Relaxed crystal structures

ScFe2BC (Cmcm), relaxed in r2SCAN:
{"group": "Cmcm", "cell": {"a": 3.259, "b": 10.097, "c": 6.523}, "sites": [["Sc", "4c", 0, 0.4593, 0.25], ["Fe", "8f", 0, 0.1737, 0.0609], ["B", "4c", 0, 0.7352, 0.25], ["C", "4a", 0, 0, 0]]}

SmFe2SiC (Cmcm), relaxed in r2SCAN:
{"group": "Cmcm", "cell": {"a": 3.694, "b": 10.702, "c": 7.116}, "sites": [["Sm", "4c", 0, 0.4564, 0.25], ["Fe", "8f", 0, 0.1674, 0.0558], ["Si", "4c", 0, 0.7322, 0.25], ["C", "4a", 0, 0, 0]]}

UFe2SiC (Cmcm), relaxed in r2SCAN:
{"group": "Cmcm", "cell": {"a": 3.569, "b": 10.893, "c": 7.008}, "sites": [["U", "4c", 0, 0.4507, 0.25], ["Fe", "8f", 0, 0.1672, 0.0502], ["Si", "4c", 0, 0.7263, 0.25], ["C", "4a", 0, 0, 0]]}

CaFe2SiC (Cmcm), relaxed in r2SCAN:
{"group": "Cmcm", "cell": {"a": 3.679, "b": 10.471, "c": 7.027}, "sites": [["Ca", "4c", 0, 0.4564, 0.25], ["Fe", "8f", 0, 0.1667, 0.0556], ["Si", "4c", 0, 0.7328, 0.25], ["C", "4a", 0, 0, 0]]}

LuFe2BC (Cmcm), relaxed in r2SCAN:
{"group": "Cmcm", "cell": {"a": 3.36, "b": 10.132, "c": 6.662}, "sites": [["Lu", "4c", 0, 0.4575, 0.25], ["Fe", "8f", 0, 0.175, 0.0622], ["B", "4c", 0, 0.7336, 0.25], ["C", "4a", 0, 0, 0]]}

ZrFe2SiC (Cmcm), relaxed in r2SCAN:
{"group": "Cmcm", "cell": {"a": 3.41, "b": 10.677, "c": 6.883}, "sites": [["Zr", "4c", 0, 0.4622, 0.25], ["Fe", "8f", 0, 0.1649, 0.054], ["Si", "4c", 0, 0.738, 0.25], ["C", "4a", 0, 0, 0]]}

ScFe2SiC (Cmcm), relaxed in r2SCAN:
{"group": "Cmcm", "cell": {"a": 3.384, "b": 10.633, "c": 6.897}, "sites": [["Sc", "4c", 0, 0.464, 0.25], ["Fe", "8f", 0, 0.1635, 0.0526], ["Si", "4c", 0, 0.7382, 0.25], ["C", "4a", 0, 0, 0]]}

GdFe2SiC (Cmcm), relaxed in r2SCAN:
{"group": "Cmcm", "cell": {"a": 3.639, "b": 10.685, "c": 7.088}, "sites": [["Gd", "4c", 0, 0.4572, 0.25], ["Fe", "8f", 0, 0.1672, 0.0552], ["Si", "4c", 0, 0.7328, 0.25], ["C", "4a", 0, 0, 0]]}

GdFe2GeC (Cmcm), relaxed in r2SCAN:
{"group": "Cmcm", "cell": {"a": 3.664, "b": 10.867, "c": 7.236}, "sites": [["Gd", "4c", 0, 0.4597, 0.25], ["Fe", "8f", 0, 0.1644, 0.0526], ["Ge", "4c", 0, 0.7341, 0.25], ["C", "4a", 0, 0, 0]]}

PrFe2GeC (Cmcm), relaxed in r2SCAN:
{"group": "Cmcm", "cell": {"a": 3.872, "b": 11.029, "c": 7.27}, "sites": [["Pr", "4c", 0, 0.4524, 0.25], ["Fe", "8f", 0, 0.1622, 0.0578], ["Ge", "4c", 0, 0.7303, 0.25], ["C", "4a", 0, 0, 0]]}
